Relaxed crystal structures

Li6Mg (R-3), relaxed in r2SCAN+rVV10:
{"group": "R-3", "cell": {"a": 12.933, "c": 3.015}, "sites": [["Li", "18f", 0.0487, 0.2385, 0.6218], ["Mg", "3a", 0, 0, 0]]}

Li6MgGa2 (R-3m), relaxed in r2SCAN+rVV10:
{"group": "R-3m", "cell": {"a": 7.908, "c": 8.129}, "sites": [["Li", "18f", 0.3265, 0, 0], ["Mg", "3b", 0, 0, 0.5], ["Ga", "6c", 0, 0, 0.1616]]}

Li6MgGa2 (P-3m1), relaxed in r2SCAN+rVV10:
{"group": "P-3m1", "cell": {"a": 4.499, "c": 8.33}, "sites": [["Mg", "1a", 0, 0, 0], ["Ga", "2d", "1/3", "2/3", 0.2271], ["Li", "2c", 0, 0, 0.3266], ["Li", "2d", "1/3", "2/3", 0.5665], ["Li", "2d", "1/3", "2/3", 0.8883]]}

Li4BaMg2 (I4/mmm), relaxed in r2SCAN+rVV10:
{"group": "I4/mmm", "cell": {"a": 7.76, "c": 6.135}, "sites": [["Li", "8h", 0.3105, 0.3105, 0], ["Ba", "2a", 0, 0, 0], ["Mg", "4d", 0, 0.5, 0.25]]}

Li4BaMg2 (Cmmm), relaxed in r2SCAN+rVV10:
{"group": "Cmmm", "cell": {"a": 5.014, "b": 15.724, "c": 5.091}, "sites": [["Li", "4i", 0, 0.2981, 0], ["Li", "4j", 0, 0.2023, 0.5], ["Ba", "2a", 0, 0, 0], ["Mg", "4j", 0, 0.4026, 0.5]]}

Li10BaMg2 (Fmmm), relaxed in r2SCAN+rVV10:
{"group": "Fmmm", "cell": {"a": 5.949, "b": 14.799, "c": 14.882}, "sites": [["Li", "8e", 0.25, 0.25, 0], ["Li", "16m", 0, 0.1167, 0.3839], ["Li", "16m", 0, 0.1792, 0.1826], ["Ba", "4a", 0, 0, 0], ["Mg", "8d", 0.25, 0, 0.25]]}

Li3MgAl2 (P21/m), relaxed in r2SCAN+rVV10:
{"group": "P2_1/m", "cell": {"a": 6, "b": 4.638, "c": 7.659, "beta": 101.5}, "sites": [["Li", "2e", 0.0578, 0.25, 0.2285], ["Li", "2e", 0.2243, 0.25, 0.8776], ["Li", "2e", 0.387, 0.25, 0.5449], ["Mg", "2e", 0.7144, 0.25, 0.8811], ["Al", "2e", 0.5669, 0.25, 0.2262], ["Al", "2e", 0.8851, 0.25, 0.5351]]}

Li3MgAl2 (I41/amd), relaxed in r2SCAN+rVV10:
{"group": "I4_1/amd", "origin": 1, "cell": {"a": 4.552, "c": 20.004}, "sites": [["Mg", "4a", 0, 0, 0], ["Al", "8e", 0, 0, 0.3377], ["Li", "4b", 0, 0, 0.5], ["Li", "8e", 0, 0, 0.164]]}

Li4MgAl (Immm), relaxed in r2SCAN+rVV10:
{"group": "Immm", "cell": {"a": 4.72, "b": 5.668, "c": 8.024}, "sites": [["Li", "8l", 0, 0.2462, 0.3343], ["Mg", "2a", 0, 0, 0], ["Al", "2d", 0.5, 0, 0.5]]}

Li4MgAl (P3m1), relaxed in r2SCAN+rVV10:
{"group": "P3m1", "cell": {"a": 4.698, "c": 5.786}, "sites": [["Al", "1a", 0, 0, 0], ["Mg", "1b", "1/3", "2/3", 0.1783], ["Li", "1c", "2/3", "1/3", 0.3112], ["Li", "1a", 0, 0, 0.4985], ["Li", "1b", "1/3", "2/3", 0.7031], ["Li", "1c", "2/3", "1/3", 0.8463]]}
